Relaxed structures: Pd3Ta on amorphous HfO2

The learned potential PET-MAD made the oxide and the electrode by melting and quenching. DFT then relaxed the atoms toward forces of 0.1 eV/Å.

A periodic stack of oxide and electrode (Hf42O84Pd59Ta19), relaxed in r2SCAN:
204
Lattice="10.5 0 0 0 10.5 0 0 0 26.7719" pbc="T T T"
Hf 1.535 1.248 0.136
O 8.26 5.296 0.513
Hf 0.299 8.571 0.452
O 10.185 2.083 0.646
Hf 8.253 1.22 0.774
O 1.967 9.914 0.906
O 6.32 2.071 1.001
O 0.511 4.689 0.957
O 9.636 9.982 1.298
O 1.873 7.64 1.509
O 2.848 5.329 1.747
O 7.222 7.323 1.749
O 1.856 2.38 1.882
O 6.101 4.649 1.858
O 9.978 7.375 1.902
O 4.502 9.284 1.874
O 7.233 10.185 1.893
O 8.345 3.031 2.183
Hf 10.375 3.17 2.471
Hf 7.868 5.478 2.575
Hf 1.213 6.057 2.609
Hf 8.527 8.698 2.674
Hf 2.706 9.028 2.806
Hf 6.122 2.872 2.872
O 4.543 1.354 2.951
O 9.839 5.04 3.307
Hf 5.75 10.252 3.261
O 1.91 0.202 3.564
Hf 2.847 2.265 3.607
O 1.597 3.996 3.887
O 9.938 1.969 4.009
O 6.901 1.414 4.106
O 4.513 3.526 4.095
O 8.283 6.882 4.051
O 1.824 7.597 4.08
O 9.648 9.489 4.191
O 7.264 4.192 4.278
O 7.025 9.094 4.342
O 4.281 9.168 4.344
Hf 0.413 0.437 4.931
O 1.892 1.943 5.442
Hf 8.135 2.455 5.379
Hf 9.295 5.803 5.401
O 5.558 6.235 5.432
O 0.798 5.816 5.724
Hf 5.221 4.342 5.753
Hf 5.072 8.054 5.828
O 9.684 3.771 5.923
Hf 8.356 9.242 5.911
Hf 1.368 3.845 5.994
O 8.939 0.681 6.105
Hf 1.443 7.753 6.122
O 9.619 7.679 6.242
O 0.989 9.656 6.335
O 3.311 4.309 6.388
O 6.568 3.034 6.511
O 3.317 7.755 6.676
O 6.59 8.848 6.866
Pd 8.873 4.847 7.916
Pd 10.458 0.277 8.342
Pd 2.497 1.522 8.263
Pd 2.754 4.325 8.533
Pd 9.552 7.428 8.544
Pd 6.825 3.301 8.789
Pd 5.721 8.045 8.811
Pd 8.01 9.736 8.794
Pd 0.308 2.98 9.092
Pd 2.862 6.983 9.051
Ta 7.337 6.28 9.492
Ta 0.534 5.553 9.552
Pd 3.687 9.927 9.641
Pd 6.046 0.867 9.779
Ta 8.666 1.617 9.761
Pd 4.936 5.261 9.851
Pd 1.04 8.609 9.955
Ta 4.011 2.503 10.056
Ta 1.447 0.701 10.454
Pd 8.838 4.32 10.598
Pd 7.299 8.676 11.132
Pd 9.687 10.112 11.086
Pd 2.087 4.063 11.18
Ta 6.305 3.442 11.287
Pd 4.679 7.738 11.258
Ta 9.577 7.372 11.362
Ta 2.287 6.674 11.604
Pd 10.319 2.251 11.926
Pd 6.831 5.967 11.947
Ta 5.007 10.381 11.926
Pd 7.609 1.087 12.141
Pd 2.547 9.368 12.057
Pd 2.887 1.673 12.384
Pd 4.339 4.982 12.573
Ta 10.415 4.978 12.574
Pd 8.173 3.635 13.126
Pd 5.332 2.217 13.245
Pd 0.642 7.866 13.46
Pd 6.246 8.435 13.547
Pd 8.804 9.453 13.587
Pd 0.891 0.13 13.724
Pd 8.539 6.674 13.815
Pd 3.618 7.452 13.833
Pd 1.252 2.811 14.295
Pd 1.794 5.531 14.289
Pd 3.967 10.224 14.315
Ta 9.311 1.492 14.363
Ta 5.718 6.064 14.63
Pd 6.832 0.488 14.838
Pd 3.844 3.798 14.97
Pd 6.658 3.41 15.306
Pd 9.617 4.157 15.346
Ta 10.335 6.737 15.723
Ta 2.127 0.825 15.938
Pd 2.271 8.734 15.939
Ta 7.619 8.653 15.874
Pd 10.149 9.362 15.928
Pd 5.039 8.408 16.094
Pd 4.737 1.546 16.233
Pd 7.783 5.87 16.221
Pd 3.585 6.148 16.421
Ta 1.668 4.143 16.612
Pd 10.318 2.02 16.87
Ta 7.588 1.535 17.069
Ta 4.975 4.019 17.287
Pd 10.061 5.019 17.848
Pd 5.935 6.533 17.936
Pd 1.263 7.117 17.885
Pd 8.887 7.714 17.945
Pd 6.452 9.839 17.93
Pd 7.523 3.918 18.012
Pd 3.81 10.281 18.021
Pd 2.628 2.307 18.1
Pd 1.156 10.209 18.078
Pd 9.027 10.422 18.222
Ta 3.633 7.887 18.616
Pd 5.627 2.005 18.753
Pd 3.133 5.062 18.801
O 0.418 5.933 19.727
O 5.112 7.465 19.956
O 9.149 8.161 20.346
O 2.55 8.108 20.462
Hf 2.216 0.127 20.648
O 2.358 2.092 20.643
O 9.631 3.493 20.635
Hf 7.36 7.307 20.553
O 0.315 9.95 20.686
O 7.722 1.167 20.849
Hf 7.689 3.316 20.758
Hf 0.931 4.28 20.821
Hf 0.536 7.58 20.898
O 5.544 2.552 20.992
O 3.019 4.803 20.972
O 7.034 5.293 21.039
O 4.134 10.005 21.14
O 6.837 9.149 21.272
Hf 8.917 10.184 21.615
Hf 5.779 0.592 21.69
Hf 3.752 3.12 21.802
Hf 4.354 8.048 21.786
O 0.814 5.849 22.174
O 8.475 6.794 22.346
O 1.517 3.396 22.688
O 1.891 0.148 22.755
O 7.697 3.59 22.846
O 5.38 6.46 22.802
O 0.358 8.305 22.799
O 9.616 1.17 22.851
O 4.289 1.501 23.002
Hf 7.185 5.562 23.196
O 2.973 7.378 23.188
O 6.929 0.694 23.272
O 5.154 8.979 23.431
O 8.601 9.335 23.456
O 3.81 4.031 23.603
Hf 2.233 5.323 23.606
Hf 0.85 1.751 23.719
Hf 9.379 7.609 24.111
Hf 1.776 9.065 24.086
Hf 8.06 2.13 24.273
O 7.148 7.52 24.411
O 9.959 2.876 24.645
Hf 6.835 9.621 24.592
O 8.821 5.643 24.74
Hf 4.764 7.231 24.702
O 6.139 2.877 24.86
Hf 4.299 2.136 24.986
O 0.936 0.14 25.212
O 1.057 4.987 25.183
O 0.662 7.877 25.293
O 5.33 0.333 25.369
O 2.078 2.541 25.353
O 3.321 5.994 25.397
O 3.301 8.724 25.385
O 6.053 5.666 25.562
O 8.018 0.507 25.685
Hf 9.772 4.366 26.032
O 8.895 8.193 26.129
O 8.147 3.047 26.182
O 5.769 8.395 26.208
O 4.29 3.649 26.522
Hf 7.373 6.997 26.516
O 3.547 1.166 26.733
Hf 6.33 3.909 26.673
Hf 2.591 4.659 26.714
Hf 4.238 9.815 26.718

A periodic stack of oxide and electrode (Hf42O84Pd59Ta19), relaxed in r2SCAN:
204
Lattice="10.5 0 0 0 10.5 0 0 0 26.8098" pbc="T T T"
O 7.077 0.848 0.039
O 6.436 4.765 0.002
O 3.748 3.726 0.103
O 9.772 0.051 0.185
Hf 2.99 1.788 0.264
O 1.737 5.762 0.443
O 8.618 3.316 0.613
Hf 6.644 2.753 0.705
Hf 6.002 6.88 0.679
Hf 5.552 10.227 0.705
O 1.591 8.323 0.975
O 4.423 8.498 0.968
O 7.074 8.707 1.114
O 4.189 6.095 1.18
O 9.902 5.354 1.287
O 4.857 1.654 1.424
O 9.69 8.094 1.468
O 2.333 0.367 1.609
Hf 0.125 3.478 1.654
Hf 0.326 9.872 1.742
O 7.475 6.133 1.925
O 2.191 2.922 1.956
Hf 0.667 6.738 2.091
Hf 3.758 4.367 2.193
O 5.729 3.975 2.261
O 0.016 1.529 2.366
O 7.285 2.091 2.658
O 5.623 10.188 2.745
O 8.938 10 2.841
Hf 8.085 8.05 2.887
O 1.07 4.858 3.158
Hf 4.134 8.768 3.2
O 2.474 7.397 3.268
Hf 2.204 1.351 3.43
Hf 7.364 4.487 3.442
O 5.76 7.671 3.472
O 9.24 3.552 3.65
Hf 8.908 1.294 3.7
Hf 5.55 1.546 3.729
O 9.749 7.046 3.749
O 1.13 9.957 3.719
O 3.796 2.733 3.826
O 3.883 5.268 3.948
O 3.763 0.153 4.21
O 7.476 6.024 4.661
O 1.026 2.237 4.768
O 6.187 3.56 4.786
O 7.164 0.873 4.886
Hf 0.522 4.072 4.929
O 7.844 8.536 4.873
Hf 2.813 6.595 5.127
O 3.969 8.308 5.285
O 9.625 0.386 5.393
Hf 4.335 3.897 5.589
Hf 6.009 7.373 5.603
Hf 0.664 9.461 5.604
O 0.993 7.425 5.697
O 2.232 4.665 5.793
Hf 9.134 6.945 5.782
O 4.724 1.757 5.978
O 4.676 5.914 6.163
O 9.695 4.934 6.277
Hf 7.894 10.083 6.291
Hf 4.178 10.405 6.364
O 5.945 9.376 6.469
O 2.177 10.275 6.481
O 9.522 8.774 6.71
O 7.467 7.053 6.957
Pd 7.34 2.514 7.206
Pd 10.075 1.746 7.656
Ta 9.392 4.154 8.071
Pd 4.714 2.918 8.28
Pd 1.916 3.393 8.38
Pd 1.846 0.503 8.595
Pd 3.07 5.917 8.562
Pd 8.374 6.473 8.771
Pd 9.528 9.589 8.769
Pd 4.752 0.262 9.193
Pd 1.414 8.253 9.182
Ta 8.115 1.365 9.371
Pd 0.528 5.638 9.393
Pd 7.134 3.854 9.493
Pd 4.564 7.757 9.825
Ta 4.616 4.662 10.104
Ta 3.026 2.061 10.292
Pd 10.421 2.717 10.307
Ta 9.764 7.628 10.728
Ta 0.434 0.167 10.803
Pd 2.921 9.766 10.87
Ta 2.461 6.875 11.049
Ta 5.818 1.851 11.081
Pd 8.988 4.997 11.061
Pd 7.171 7.254 11.096
Pd 8.4 9.959 11.193
Pd 1.941 4.333 11.42
Pd 5.71 9.58 11.483
Pd 8.308 2.074 12.015
Pd 6.494 4.278 12.033
Pd 4.727 6.369 12.227
Pd 1.565 1.837 12.588
Pd 1.165 8.802 12.591
Pd 4.081 0.876 12.687
Pd 0.39 6.19 12.671
Ta 3.966 3.626 12.825
Ta 10.19 3.57 13.072
Ta 7.959 5.972 13.238
Pd 9.049 8.278 13.232
Ta 3.831 8.759 13.205
Pd 9.9 0.35 13.514
Ta 7.227 10.446 13.553
Pd 6.112 2.194 13.946
Pd 6.358 8.003 13.853
Pd 1.787 4.317 14.34
Pd 5.6 5.187 14.467
Pd 3.105 6.605 14.529
Pd 8.168 3.7 14.688
Pd 2.192 10.339 14.694
Pd 3.572 2.381 15.144
Pd 9.745 5.831 15.088
Pd 0.717 7.969 15.104
Pd 4.888 10.315 15.095
Pd 0.621 1.976 15.272
Pd 8.274 1.048 15.694
Pd 8.322 8.293 15.867
Pd 5.202 7.45 16.152
Ta 10.427 10.08 16.275
Ta 3.958 4.81 16.431
Pd 6.093 3.216 16.495
Ta 7.356 5.716 16.464
Ta 2.894 8.551 16.492
Ta 10.195 3.901 16.665
Pd 1.483 5.749 16.736
Ta 6.579 9.907 16.952
Pd 2.075 3.086 17.367
Pd 4.641 1.137 17.476
Pd 2.01 0.259 17.724
Pd 9.436 6.321 17.86
Pd 10.095 1.644 17.979
Pd 0.903 8.182 17.996
Pd 8.239 3.881 18.182
Pd 6.918 7.619 18.241
Pd 7.286 1.327 18.305
Pd 5.621 5.125 18.333
Pd 3.393 6.672 18.309
Pd 8.947 9.578 18.303
Pd 4.561 9.141 18.407
O 2.719 0.825 19.924
O 10.328 6.705 20.038
O 7.057 4.489 20.086
Hf 1.29 2.149 20.413
O 7.513 7.881 20.43
Hf 8.333 6.095 20.47
O 5.425 9.958 20.742
O 1.758 4.048 20.808
O 10.05 1.807 21.164
Hf 4.05 0.715 21.398
O 4.656 2.803 21.439
Hf 0.982 5.881 21.443
Hf 6.321 3.962 21.843
O 9.577 5.284 21.89
Hf 6.875 9.107 21.856
O 8.986 9.776 21.903
O 3.033 5.956 22.006
O 7.053 5.83 22.212
O 2.318 1.89 22.264
O 3.039 9.494 22.425
Hf 8.91 1.163 22.648
O 7.874 3.02 22.599
Hf 3.07 3.812 22.557
O 1.04 7.536 22.721
O 6.92 0.515 22.765
O 5.347 7.907 22.929
Hf 3.287 7.597 23.179
O 1.077 4.594 23.343
O 4.992 4.619 23.336
O 8.037 8.061 23.423
Hf 10.067 8.747 23.359
O 4.51 0.843 23.498
Hf 9.327 4.306 23.584
O 0.536 0.012 23.764
O 9.896 2.469 24.044
Hf 6.708 6.759 24.047
Hf 2.821 0.026 24.209
O 3.06 3.422 24.579
O 7.702 4.988 24.594
O 8.559 0.316 24.702
Hf 6.201 0.756 24.688
O 2.761 6.196 24.896
O 3.011 8.687 24.973
Hf 4.893 4.383 25.342
O 9.909 8.405 25.264
Hf 10.4 1.158 25.446
O 6.01 2.687 25.416
Hf 1.559 4.65 25.4
O 10.072 5.094 25.356
O 5.189 6.536 25.539
O 6.35 9.393 25.476
O 1.814 0.768 25.781
O 4.304 0.529 25.994
O 7.674 7.102 26.076
Hf 8.34 9.179 26.192
O 0.828 2.925 26.569
Hf 8.486 5.286 26.628
Hf 2.968 7.341 26.671

A periodic stack of oxide and electrode (Hf42O84Pd59Ta19), relaxed in r2SCAN:
204
Lattice="10.5 0 0 0 10.5 0 0 0 26.7509" pbc="T T T"
Hf 1.403 0.615 0.165
Hf 5.006 5.789 0.476
Hf 7.91 3.754 0.586
O 9.232 7.418 0.731
O 3.005 7.786 0.653
O 8.627 0.743 0.825
O 7.27 9.129 0.846
O 7.182 5.601 0.887
Hf 3.957 3.055 1.046
O 0.453 9.317 1.006
O 5.649 1.632 1.195
Hf 0.873 7.376 1.381
O 9.844 3.532 1.607
O 2.823 10.412 1.6
O 1.941 3.739 1.665
O 5.475 7.387 1.758
Hf 4.363 9.12 1.843
Hf 7.522 7.371 1.912
O 0.765 1.231 1.982
O 4.486 4.778 2.113
Hf 9.341 1.568 2.504
O 7.577 3.026 2.522
O 10.31 6.126 2.664
O 4.034 2.462 3.004
Hf 0.622 4.292 3.187
Hf 1.526 10.226 3.229
O 5.444 10.186 3.247
Hf 5.96 1.713 3.253
O 8.493 8.477 3.335
O 0.97 8.237 3.433
O 2.25 5.69 3.613
O 3.346 8.846 3.699
O 7.846 0.822 3.771
O 7.255 6.068 3.76
Hf 3.822 4.333 4.047
O 10.291 0.318 4.104
O 9.745 2.893 4.091
O 5.928 3.518 4.362
Hf 7.982 4.137 4.401
O 1.942 3.408 4.515
Hf 9.796 7.148 4.496
O 2.575 0.653 4.702
Hf 7.532 9.558 4.809
O 9.668 5.195 4.911
Hf 2.579 7.324 4.858
O 4.412 6.162 4.979
Hf 4.244 10.006 5.315
O 5.677 1.081 5.409
O 5.832 8.675 5.391
Hf 6.348 6.673 5.514
Hf 9.472 1.408 5.654
O 8.192 7.686 5.706
O 0.811 7.205 5.787
O 7.935 2.687 5.88
Hf 2.367 2.196 6.03
O 4.021 3.435 6.013
O 6.88 4.875 6.202
O 3.292 8.573 6.295
O 8.475 10.35 6.33
Hf 5.937 2.858 6.434
O 0.568 1.827 6.704
O 3.609 0.82 7.055
Pd 0.261 5.487 7.203
Pd 7.939 5.161 8.159
Pd 5.167 5.762 8.326
Pd 3.97 8.532 8.585
Pd 8.46 7.825 8.69
Pd 0.803 8.319 8.707
Pd 8.897 2.631 8.825
Pd 2.328 5.981 8.846
Pd 8.734 10.484 8.792
Pd 0.858 0.797 8.879
Ta 3.53 0.894 8.95
Pd 6.053 0.164 9.081
Pd 6.232 3.113 9.124
Pd 3.626 3.513 9.118
Pd 0.878 3.666 9.296
Ta 10.123 5.963 9.487
Ta 6.722 6.471 10.138
Pd 4.181 6.855 10.622
Pd 2.325 9.785 10.564
Pd 8.104 4.455 10.732
Ta 10.081 9.496 10.702
Ta 7.624 1.534 10.834
Ta 4.854 9.283 10.929
Pd 7.394 8.949 10.997
Pd 10.112 1.86 11.143
Pd 2.312 1.989 11.096
Ta 2.441 4.789 11.145
Pd 5.007 1.654 11.18
Pd 1.336 7.239 11.204
Pd 5.255 4.426 11.476
Pd 9.169 7.077 11.697
Pd 10.45 4.565 11.959
Pd 0.96 0.092 12.817
Pd 8.778 0.11 12.776
Pd 6.746 6.751 12.774
Pd 3.05 8.594 12.939
Pd 6.123 10.395 13.041
Pd 7.458 3.48 13.092
Ta 3.494 0.666 13.243
Pd 3 3.45 13.212
Pd 4.149 6.144 13.234
Pd 1.547 5.78 13.623
Ta 9.773 2.631 13.689
Pd 0.225 8.151 13.876
Ta 5.274 2.723 14.028
Ta 9.153 5.774 14.121
Ta 5.245 8.24 14.501
Pd 7.997 8.68 14.529
Pd 1.504 1.932 14.76
Pd 6.058 5.205 14.881
Pd 7.769 1.228 15.209
Ta 10.168 10.416 15.167
Pd 2.876 7.283 15.371
Pd 2.438 10.018 15.365
Pd 5.207 0.414 15.513
Pd 3.48 4.353 15.628
Ta 0.641 4.481 15.638
Ta 8.147 3.882 15.92
Pd 7.683 6.737 16.374
Ta 10.343 7.354 16.355
Ta 3.32 1.926 16.613
Pd 9.95 2.153 16.7
Pd 5.875 2.84 16.682
Ta 4.886 6.24 16.926
Ta 7.125 9.381 16.864
Pd 4.426 8.81 16.99
Pd 1.942 5.921 17.454
Pd 9.912 10.006 17.57
Pd 1.764 8.579 17.67
Pd 9.661 5.142 17.754
Pd 7.662 1.051 18.027
Pd 1.448 3.368 17.958
Pd 1.795 0.727 18.164
Pd 6.843 4.876 18.212
Pd 4.808 0.781 18.282
Pd 4.086 4.191 18.28
Pd 8.819 7.822 18.484
Pd 6.131 7.638 18.696
O 3.755 5.242 20.21
Hf 1.808 5.015 20.296
Hf 1.132 8.802 20.326
O 8.154 1.1 20.351
O 4.476 1.225 20.448
O 0.746 6.726 20.391
O 9.388 8.623 20.418
O 0.749 0.214 20.778
Hf 6.393 1.784 20.904
O 1.709 3.061 20.919
O 6.638 3.855 20.852
Hf 5.544 5.697 20.914
O 5.508 7.715 20.897
O 2.964 9.32 20.904
Hf 2.459 1.136 21.208
O 9.94 4.647 21.423
Hf 9.559 6.852 21.743
Hf 8.594 10.005 21.682
O 7.538 6.047 21.797
Hf 4.812 9.368 21.834
O 6.524 10.391 21.81
O 0.5 8.298 22.34
Hf 8.125 4.143 22.395
O 2.129 5.21 22.394
O 8.081 8.27 22.681
O 3.745 0.414 22.777
Hf 0.81 3.655 22.814
O 4.902 5.828 22.808
O 6.933 2.412 22.867
O 1.748 1.853 23.146
O 9.74 0.14 23.193
O 9.501 2.966 23.467
O 9.621 5.936 23.553
Hf 6.629 7.039 23.589
O 5.107 8.557 23.668
O 4.124 3.429 24.046
O 7.102 4.831 24.047
Hf 0.856 9.122 24.083
Hf 3.215 5.431 24.171
Hf 3.374 1.514 24.406
O 2.358 7.492 24.365
Hf 6.065 3.157 24.592
O 1.512 4.273 24.623
Hf 9.302 1.417 24.795
O 5.303 1.261 25.056
O 2.508 10.1 25.144
O 10.182 8.107 25.194
O 7.957 10.327 25.225
O 4.777 6.596 25.33
O 7.568 7.24 25.29
Hf 3.817 8.407 25.417
Hf 9.308 6.295 25.481
O 0.038 10.441 25.54
O 7.624 2.351 25.78
O 0.271 2.208 26.059
O 9.324 4.408 26.09
O 2.855 1.995 26.4
O 3.292 4.767 26.43
Hf 6.529 0.406 26.544
O 5.707 3.882 26.587
Hf 1.001 4.042 26.617
Hf 9.099 9.302 26.641
O 0.715 6.043 26.662
O 4.918 9.613 26.663

A periodic stack of oxide and electrode (Hf42O84Pd59Ta19), relaxed in r2SCAN:
204
Lattice="10.5 0 0 0 10.5 0 0 0 26.5009" pbc="T T T"
Hf 3.081 4.61 0.098
Hf 8.614 9.608 0.05
Hf 5.41 7.146 0.273
O 1.873 0.843 0.506
O 1.318 5.768 0.556
O 4.602 0.619 0.745
O 6.849 8.786 0.718
O 9.648 7.953 0.818
O 7.113 0.954 0.959
O 1.76 8.467 1.073
O 4.702 3.64 1.172
O 4.297 8.653 1.207
O 6.812 5.995 1.363
O 10.434 2.411 1.492
O 9.266 5.085 1.58
O 9.519 10.265 1.729
O 2.177 3.69 1.821
O 3.841 6.156 1.804
Hf 5.832 10.05 1.943
Hf 8.583 1.692 2.22
Hf 0.634 4.972 2.337
Hf 1.756 1.557 2.399
Hf 10.4 8.586 2.539
Hf 3.091 7.8 2.617
O 7.583 3.302 2.811
O 3.559 1.915 3.008
Hf 4.059 3.883 3.076
Hf 7.725 5.274 3.156
O 1.161 6.831 3.163
O 1.511 10.101 3.168
O 7.276 0.158 3.325
O 8.885 7.206 3.344
O 4.789 9.112 3.519
O 5.621 5.173 3.733
O 9.492 1.37 4.013
O 9.855 4.362 4.003
O 2.315 4.6 4.134
O 9.968 9.213 4.549
O 1.362 1.959 4.716
O 3.041 7.645 4.7
O 4.575 3.225 5.049
Hf 1.065 10.445 5.145
Hf 8.015 0.223 5.165
O 7.592 5.865 5.204
Hf 9.831 2.905 5.338
Hf 8.89 7.454 5.329
Hf 1.877 6.222 5.353
Hf 4.629 9.172 5.501
O 5.908 0.325 5.652
Hf 5.555 5.521 5.738
O 2.879 10.114 5.804
O 7.853 2.203 5.872
Hf 2.65 3.236 5.947
O 0.132 6.847 6.031
O 5.313 7.431 6.133
O 7.834 8.953 6.081
O 10.093 0.733 6.437
O 0.763 3.831 6.423
O 3.321 5.194 6.41
Hf 5.829 2.237 6.492
O 6.148 4.155 7.017
O 3.756 2.114 7.225
Pd 0.284 8.251 8.011
Pd 2.501 10.107 8.164
Ta 10.425 0.363 8.328
Pd 7.976 8.989 8.435
Pd 0.634 2.949 8.646
Pd 2.973 4.601 8.709
Pd 2.958 7.328 8.694
Pd 5.21 8.961 8.699
Pd 8.435 1.835 8.822
Pd 5.927 1.046 8.959
Ta 3.612 2.06 9.207
Pd 5.984 3.964 9.233
Pd 0.622 5.803 9.28
Pd 8.588 4.687 9.359
Pd 6.597 6.634 9.896
Ta 9.156 7.285 10.057
Ta 1.602 8.742 10.253
Pd 1.588 0.905 10.397
Pd 9.402 10.12 10.589
Ta 4.334 5.344 10.721
Ta 6.712 9.189 10.839
Ta 1.638 3.798 10.977
Pd 4.258 7.942 11.034
Pd 9.746 2.584 11.062
Pd 4.492 0.198 11.164
Pd 7.179 1.277 11.281
Pd 5.033 2.897 11.542
Pd 2.027 6.433 11.566
Ta 7.483 4.348 11.728
Pd 9.967 5.263 11.708
Pd 10.428 8.188 12.236
Pd 7.881 7.157 12.394
Pd 2.397 9.681 12.539
Ta 0.09 0.548 12.81
Ta 2.976 1.788 12.781
Pd 5.479 5.973 12.807
Pd 3.207 4.432 13.091
Pd 8.143 9.893 13.078
Pd 5.591 8.851 13.216
Pd 0.676 3.098 13.426
Pd 8.468 2.199 13.472
Ta 6 1.084 13.647
Pd 0.833 6.2 14.011
Pd 3.314 7.49 13.99
Pd 6.252 3.767 14.14
Pd 8.749 5.024 14.091
Ta 9.238 7.948 14.658
Pd 1.181 8.976 14.818
Pd 3.985 10.342 14.897
Pd 4 2.516 15.061
Pd 6.843 6.785 15.14
Pd 9.573 0.217 15.305
Ta 1.598 1.064 15.376
Pd 4.335 5.42 15.513
Pd 6.795 9.571 15.548
Pd 1.76 4.135 15.696
Pd 9.809 3.011 15.86
Pd 7.137 1.794 15.97
Ta 4.693 8.085 16.094
Ta 2.068 6.699 16.31
Ta 7.628 4.466 16.372
Pd 10.047 5.886 16.351
Pd 5.393 3.438 17.247
Pd 0.038 8.562 17.18
Pd 2.64 9.886 17.19
Ta 8.078 7.751 17.26
Ta 5.076 0.854 17.534
Pd 2.722 2.156 17.47
Pd 0.241 1.018 17.738
Pd 5.967 6.159 17.768
Pd 8.167 10.332 17.76
Pd 3.095 4.814 18.014
Ta 0.479 3.77 18.144
Pd 8.46 2.638 18.263
Pd 5.816 8.933 18.259
Pd 3.583 7.41 18.43
Pd 8.64 5.445 18.549
Pd 0.987 6.262 18.689
O 10.186 8.026 19.524
O 4.797 1.098 19.557
Hf 0.499 9.791 19.923
O 0.727 3.147 19.959
O 2.547 10.123 20.128
Hf 2.314 1.811 20.252
O 3.557 3.449 20.41
O 9.002 10.495 20.357
Hf 6.021 6.685 20.536
O 8.266 6.209 20.555
O 4.059 6.905 20.661
Hf 4.475 9.807 20.734
O 6.286 8.715 20.823
Hf 9.501 2.034 20.876
O 7.507 2.699 20.863
O 5.959 4.646 20.893
Hf 5.447 2.641 20.998
O 0.711 0.939 21.296
Hf 2.927 5.255 21.267
Hf 10.082 7.136 21.309
O 1.065 5.833 21.633
Hf 7.882 4.635 21.831
O 0.823 8.816 21.823
Hf 7.7 9.95 21.849
O 5.816 0.491 21.923
O 3.15 1.223 22.077
O 9.631 3.578 22.131
O 8.773 8.33 22.245
O 3.814 9.288 22.606
O 8.568 1.101 22.734
O 1.982 3.723 22.669
O 6.637 6.318 22.666
O 4.845 3.121 22.82
O 3.889 5.624 22.927
O 9.292 5.924 22.896
Hf 1.911 10.079 23.007
Hf 0.416 4.675 23.544
O 7.219 3.93 23.638
O 6.996 9.14 23.738
Hf 3.116 2.483 23.79
Hf 8.139 7.324 23.949
Hf 5.243 10.084 23.932
Hf 5.367 5.037 23.953
O 1.232 1.21 24.096
Hf 8.123 2.216 24.349
O 1.266 6.218 24.401
O 3.617 0.604 24.707
O 6.338 1.23 24.774
O 9.815 3.376 24.856
O 1.765 9.034 24.882
O 9.402 8.654 24.959
O 4.434 3.417 25.21
O 6.74 6.379 25.279
O 4.725 8.755 25.335
O 1.902 3.439 25.384
O 9.342 6.169 25.36
O 4.285 5.923 25.644
O 9.207 0.939 25.682
Hf 0.491 1.947 25.828
Hf 0.585 7.409 25.801
O 7.368 3.313 26.208
Hf 3.101 9.759 26.303
Hf 5.645 2.22 26.483
Hf 8.091 5.168 26.483
